Relaxed structures: I41md NbAs(001) on P6422 TaSi2(0001)

5 cells of NbAs(001) on 3 of TaSi2(0001), with [1-10] along [11-20]; the film is strained by +1.4% and −2.4% in the plane and +0.7% along its normal. The learned potential PET-MAD placed the film on the substrate, for up to three pairs of terminations. DFT then relaxed up to 6 Å on each side of the interface, with the rest of the substrate held and the rest of the film rigid, and the same atoms of each slab alone.

The strained slab of I41md NbAs(001) alone (20 As and 20 Nb atoms), relaxed in r2SCAN+rVV10:
40
Lattice="4.7672 0 0 -2.3836 12.3856 0 0 0 23.04" pbc="T T F"
Nb 2.379 4.145 6.621
Nb 2.392 9.069 6.634
Nb -0.018 11.613 6.63
Nb 0.005 1.656 6.652
Nb -0.015 6.648 6.651
As -0.004 4.151 7.441
As 0.008 9.126 7.446
As 2.366 11.56 7.445
As 2.387 1.683 7.458
As 2.369 6.611 7.456
Nb 3.573 0.432 9.434
Nb 1.185 2.912 9.433
Nb 3.572 5.386 9.432
Nb 1.185 7.865 9.434
Nb -1.197 10.342 9.43
As 1.188 0.434 10.415
As 3.57 2.91 10.417
As 1.187 5.388 10.417
As -1.197 7.865 10.415
As 1.187 10.342 10.417
Nb 2.379 1.672 12.377
Nb -0.005 4.149 12.377
Nb 2.379 6.627 12.377
Nb -0.005 9.104 12.377
Nb 2.379 11.581 12.377
As -0.005 1.671 13.363
As 2.378 4.148 13.363
As -0.005 6.625 13.363
As 2.378 9.102 13.363
As -0.005 11.579 13.363
Nb 1.186 0.43 15.359
Nb 3.57 2.908 15.359
Nb 1.186 5.385 15.359
Nb -1.198 7.862 15.359
Nb 1.186 10.339 15.359
As 3.568 0.43 16.302
As 1.184 2.907 16.302
As 3.568 5.384 16.302
As 1.184 7.861 16.302
As -1.199 10.338 16.302
